Relaxed crystal structures

Cr3SCl7 (P3m1), relaxed in r2SCAN+rVV10:
{"group": "P3m1", "cell": {"a": 6.875, "c": 5.727}, "sites": [["Cr", "3d", 0.1632, 0.8368, 0], ["S", "1a", 0, 0, 0.2247], ["Cl", "1b", "1/3", "2/3", 0.7542], ["Cl", "3d", 0.4943, 0.5057, 0.2245], ["Cl", "3d", 0.8389, 0.1611, 0.7657]]}

Mn3CrS4 (Pm), relaxed in r2SCAN+rVV10:
{"group": "Pm", "cell": {"a": 6.845, "b": 3.876, "c": 6.258, "beta": 90.22}, "sites": [["Cr", "1a", 0.3333, 0, 0.005], ["Mn", "1b", 0.8331, 0.5, 0.0302], ["Mn", "1a", 0.6747, 0, 0.5232], ["Mn", "1b", 0.1824, 0.5, 0.5212], ["S", "1a", 0.3483, 0, 0.3867], ["S", "1b", 0.8487, 0.5, 0.4087], ["S", "1a", 0.6688, 0, 0.9027], ["S", "1b", 0.1638, 0.5, 0.9058]]}

K2Cr3S4 (Fmmm), relaxed in r2SCAN+rVV10:
{"group": "Fmmm", "cell": {"a": 7.15, "b": 8.077, "c": 13.983}, "sites": [["K", "8d", 0.25, 0, 0.25], ["Cr", "4a", 0, 0, 0], ["Cr", "8e", 0.25, 0.25, 0], ["S", "16m", 0, 0.2223, 0.1134]]}

Rb2Cr3S4 (Cm), relaxed in r2SCAN+rVV10:
{"group": "Cm", "cell": {"a": 6.142, "b": 14.262, "c": 5.843, "beta": 120.51}, "sites": [["Rb", "4b", 0, 0.1765, 0], ["Cr", "2a", 0.0052, 0, 0.5258], ["Cr", "2a", 0.4842, 0, 0.9938], ["Cr", "2a", 0.5179, 0, 0.5093], ["S", "4b", 0.177, 0.3862, 0.3349], ["S", "4b", 0.33, 0.114, 0.6527]]}

CrS (I4/mmm), relaxed in r2SCAN+rVV10:
{"group": "I4/mmm", "cell": {"a": 3.679, "c": 11.235}, "sites": [["Cr", "4c", 0, 0.5, 0], ["S", "4e", 0, 0, 0.1382]]}

CrS (P42/mmc), relaxed in r2SCAN+rVV10:
{"group": "P4_2/mmc", "cell": {"a": 3.505, "c": 6.472}, "sites": [["Cr", "2c", 0, 0.5, 0], ["S", "2e", 0, 0, 0.25]]}

Rb2Cr3Te2S2 (Fmm2), relaxed in r2SCAN+rVV10:
{"group": "Fmm2", "cell": {"a": 7.631, "b": 8.488, "c": 15.381}, "sites": [["Rb", "8d", 0.2572, 0, 0.222], ["Cr", "4a", 0, 0, -0.0037], ["Cr", "8b", 0.25, 0.25, 0.0012], ["S", "8c", 0, 0.2161, 0.0985], ["Te", "8c", 0, 0.2384, 0.8775]]}

CsKCr3S4 (P1), relaxed in r2SCAN+rVV10:
{"group": "P1", "cell": {"a": 5.856, "b": 5.958, "c": 7.765, "alpha": 101.25, "beta": 101.03, "gamma": 116.83}, "sites": [["Cs", "1a", 0, 0, 0], ["K", "1a", 0.3624, 0.359, 0.7078], ["Cr", "1a", 0.1599, 0.6505, 0.358], ["Cr", "1a", 0.6811, 0.6853, 0.3624], ["Cr", "1a", 0.6899, 0.1611, 0.3579], ["S", "1a", 0.39, 0.7311, 0.1347], ["S", "1a", 0.5915, 0.9446, 0.5835], ["S", "1a", 0.7223, 0.3899, 0.1353], ["S", "1a", 0.9342, 0.5895, 0.5837]]}
